Relaxed structures from a DFT study of B on Si's site next to interstitial C in Si (Fd-3m)

They can include metastable forms, forms that only their symmetry keeps from distorting, and reference structures, such as a clean host or a free molecule. Many lattices were held, and may come from another functional. Learned potentials proposed many of the starting structures, and made any amorphous part.

A supercell with the defect (1 B, 1 C and 63 Si atoms, charge +1), relaxed in r2SCAN:
65
Lattice="10.8884 0 0 0 0 10.8885 0 -10.8885 0" pbc="T T T"
Si 3.454 -1.834 0.629
Si 0.635 -10.187 0.705
Si 5.906 -10.218 0.65
Si 8.808 -7.503 0.677
Si 3.372 -7.441 0.71
Si 6.114 -4.759 0.678
Si 0.703 -4.717 0.672
Si 8.826 -2.033 0.672
Si 7.475 -6.121 2.038
Si 10.2 -3.386 2.031
Si 4.776 -3.318 1.985
Si 7.396 -0.677 1.981
Si 4.703 -8.814 2.074
Si 10.173 -8.827 2.06
Si 2.021 -6.081 2.06
Si 2.02 -0.626 2.062
Si 3.376 -10.187 3.448
Si 8.802 -10.215 3.376
Si 0.67 -7.476 3.413
Si 6.131 -7.502 3.396
Si 8.854 -4.771 3.387
Si 3.41 -4.719 3.38
Si 0.692 -2.049 3.39
Si 6.122 -2.035 3.412
Si 4.761 -6.148 4.732
Si 7.498 -3.409 4.739
Si 10.233 -0.667 4.739
Si 7.475 -8.86 4.77
Si 2.023 -8.828 4.799
Si 10.204 -6.121 4.767
Si 2.05 -3.388 4.77
Si 4.757 -0.676 4.771
Si 6.11 -10.217 6.143
Si 8.857 -7.51 6.117
Si 0.696 -4.773 6.117
Si 6.154 -4.823 6.066
Si 8.895 -2.061 6.077
Si 3.411 -2.037 6.143
Si 0.71 -10.219 6.17
Si 3.407 -7.506 6.163
Si 4.755 -3.507 7.395
Si 7.553 -0.679 7.419
Si 10.204 -8.863 7.498
Si 2.045 -6.124 7.497
Si 7.502 -6.15 7.471
Si 10.233 -3.41 7.473
Si 4.763 -8.89 7.562
Si 2.105 -0.681 7.576
Si 6.343 -2.314 8.627
Si 0.688 -7.504 8.842
Si 6.123 -7.475 8.849
Si 8.906 -4.822 8.819
Si 0.67 -2.035 8.849
Si 8.828 -10.217 8.862
Si 3.405 -4.761 8.857
Si 3.436 -10.223 9.066
B 5.236 -1.225 9.737
Si 7.41 -8.888 10.21
Si 4.757 -6.123 10.214
Si 10.24 -6.147 10.211
Si 7.577 -3.505 10.216
Si 2.099 -3.317 10.194
Si 10.2 -0.675 10.213
Si 2.011 -8.817 10.268
C 4.471 -0.305 10.504

A supercell with the defect (1 B, 1 C and 63 Si atoms, charge +1), relaxed in HSE06:
65
Lattice="10.8884 0 0 0 0 10.8885 0 -10.8885 0" pbc="T T T"
Si 5.903 -10.221 0.65
Si 3.452 -1.832 0.631
Si 0.634 -10.186 0.706
Si 8.807 -7.503 0.677
Si 3.372 -7.44 0.711
Si 6.114 -4.759 0.677
Si 0.702 -4.717 0.672
Si 8.826 -2.032 0.672
Si 7.475 -6.12 2.037
Si 10.2 -3.385 2.03
Si 4.777 -3.318 1.985
Si 7.396 -0.677 1.981
Si 4.703 -8.814 2.073
Si 10.172 -8.826 2.059
Si 2.021 -6.08 2.06
Si 2.02 -0.623 2.062
Si 3.376 -10.186 3.449
Si 8.802 -10.216 3.376
Si 0.669 -7.476 3.413
Si 6.131 -7.503 3.395
Si 8.854 -4.77 3.387
Si 3.41 -4.719 3.38
Si 0.692 -2.048 3.39
Si 6.121 -2.035 3.412
Si 4.761 -6.149 4.731
Si 7.499 -3.408 4.74
Si 10.234 -0.667 4.738
Si 7.475 -8.86 4.77
Si 2.022 -8.827 4.799
Si 10.205 -6.121 4.766
Si 2.051 -3.387 4.769
Si 4.758 -0.676 4.771
Si 6.11 -10.218 6.143
Si 8.857 -7.51 6.118
Si 0.696 -4.772 6.118
Si 6.154 -4.824 6.065
Si 8.895 -2.06 6.077
Si 3.411 -2.037 6.143
Si 0.709 -10.219 6.171
Si 3.408 -7.506 6.164
Si 4.756 -3.508 7.393
Si 7.554 -0.679 7.417
Si 10.204 -8.862 7.498
Si 2.046 -6.123 7.497
Si 7.502 -6.149 7.471
Si 10.233 -3.41 7.473
Si 4.764 -8.891 7.563
Si 2.105 -0.681 7.576
Si 6.346 -2.317 8.624
Si 0.689 -7.504 8.842
Si 6.123 -7.476 8.849
Si 8.907 -4.823 8.819
Si 0.671 -2.036 8.85
Si 8.827 -10.217 8.863
Si 3.405 -4.76 8.858
Si 3.436 -10.224 9.069
B 5.236 -1.222 9.737
Si 7.409 -8.889 10.21
Si 4.758 -6.123 10.214
Si 10.241 -6.148 10.211
Si 7.578 -3.505 10.215
Si 2.099 -3.317 10.194
Si 10.201 -0.675 10.212
Si 2.011 -8.817 10.269
C 4.469 -0.309 10.506

A supercell with the defect (1 B, 1 C and 63 Si atoms, charge +1), relaxed in PBEsol:
65
Lattice="10.8884 0 0 0 0 10.8885 0 -10.8885 0" pbc="T T T"
Si 5.894 -10.22 0.644
Si 3.47 -1.821 0.613
Si 0.632 -10.187 0.707
Si 8.807 -7.502 0.675
Si 3.37 -7.437 0.713
Si 6.111 -4.761 0.681
Si 0.705 -4.711 0.669
Si 8.825 -2.03 0.673
Si 7.475 -6.121 2.04
Si 10.199 -3.385 2.03
Si 4.779 -3.309 1.979
Si 7.39 -0.672 1.972
Si 4.7 -8.814 2.076
Si 10.171 -8.825 2.06
Si 2.02 -6.075 2.062
Si 2.023 -0.626 2.059
Si 8.799 -10.217 3.372
Si 0.67 -7.474 3.411
Si 6.135 -7.507 3.396
Si 8.854 -4.77 3.388
Si 3.415 -4.712 3.377
Si 0.695 -2.052 3.389
Si 6.124 -2.031 3.412
Si 3.374 -10.187 3.451
Si 4.761 -6.149 4.726
Si 7.499 -3.406 4.74
Si 10.235 -0.664 4.735
Si 7.475 -8.865 4.773
Si 2.02 -8.825 4.799
Si 10.204 -6.121 4.767
Si 2.054 -3.388 4.773
Si 4.757 -0.676 4.771
Si 6.105 -10.216 6.146
Si 8.859 -7.513 6.117
Si 0.696 -4.772 6.117
Si 6.155 -4.826 6.061
Si 8.894 -2.057 6.078
Si 3.412 -2.035 6.147
Si 0.713 -10.221 6.172
Si 3.408 -7.504 6.163
Si 4.749 -3.517 7.391
Si 7.548 -0.677 7.424
Si 10.203 -8.867 7.498
Si 2.045 -6.124 7.496
Si 7.503 -6.149 7.469
Si 10.232 -3.409 7.472
Si 4.757 -8.89 7.565
Si 2.111 -0.678 7.581
Si 6.347 -2.335 8.626
Si 0.69 -7.508 8.839
Si 6.122 -7.473 8.847
Si 8.911 -4.826 8.817
Si 0.669 -2.033 8.848
Si 8.824 -10.214 8.866
Si 3.401 -4.762 8.861
Si 3.44 -10.224 9.075
B 5.229 -1.253 9.744
Si 7.405 -8.888 10.214
Si 4.757 -6.124 10.215
Si 10.246 -6.15 10.211
Si 7.583 -3.515 10.224
Si 2.104 -3.309 10.193
Si 10.199 -0.675 10.213
Si 2.01 -8.816 10.271
C 4.473 -0.296 10.499

A supercell with the defect (1 B, 1 C and 63 Si atoms, charge +1), relaxed in RPBE:
65
Lattice="10.8884 0 0 0 0 10.8885 0 -10.8885 0" pbc="T T T"
Si 5.906 -10.217 0.65
Si 3.461 -1.831 0.622
Si 0.634 -10.187 0.706
Si 8.808 -7.502 0.675
Si 3.371 -7.438 0.711
Si 6.111 -4.76 0.68
Si 0.704 -4.713 0.669
Si 8.825 -2.03 0.673
Si 7.475 -6.121 2.038
Si 10.199 -3.385 2.03
Si 4.776 -3.315 1.983
Si 7.394 -0.673 1.979
Si 4.702 -8.813 2.076
Si 10.171 -8.826 2.06
Si 2.02 -6.077 2.061
Si 2.02 -0.627 2.062
Si 3.375 -10.187 3.449
Si 8.801 -10.217 3.375
Si 0.67 -7.475 3.411
Si 6.134 -7.504 3.396
Si 8.854 -4.77 3.387
Si 3.412 -4.715 3.379
Si 0.693 -2.051 3.39
Si 6.122 -2.033 3.412
Si 4.76 -6.149 4.728
Si 7.498 -3.407 4.74
Si 10.235 -0.664 4.737
Si 7.475 -8.863 4.772
Si 2.021 -8.827 4.799
Si 10.204 -6.121 4.767
Si 2.051 -3.388 4.771
Si 4.757 -0.676 4.771
Si 6.107 -10.216 6.145
Si 8.858 -7.511 6.117
Si 0.696 -4.773 6.117
Si 6.154 -4.824 6.063
Si 8.894 -2.058 6.078
Si 3.41 -2.035 6.145
Si 0.712 -10.221 6.171
Si 3.408 -7.504 6.162
Si 4.75 -3.512 7.392
Si 7.55 -0.676 7.422
Si 10.203 -8.865 7.497
Si 2.045 -6.124 7.496
Si 7.502 -6.149 7.47
Si 10.232 -3.409 7.473
Si 4.76 -8.89 7.563
Si 2.107 -0.679 7.578
Si 6.349 -2.329 8.622
Si 0.689 -7.505 8.839
Si 6.123 -7.475 8.848
Si 8.909 -4.824 8.819
Si 0.67 -2.034 8.849
Si 8.826 -10.215 8.865
Si 3.403 -4.762 8.86
Si 3.437 -10.222 9.066
B 5.234 -1.243 9.738
Si 7.409 -8.888 10.213
Si 4.758 -6.124 10.214
Si 10.244 -6.149 10.212
Si 7.58 -3.51 10.222
Si 2.101 -3.314 10.194
Si 10.2 -0.675 10.213
Si 2.01 -8.816 10.269
C 4.472 -0.301 10.503
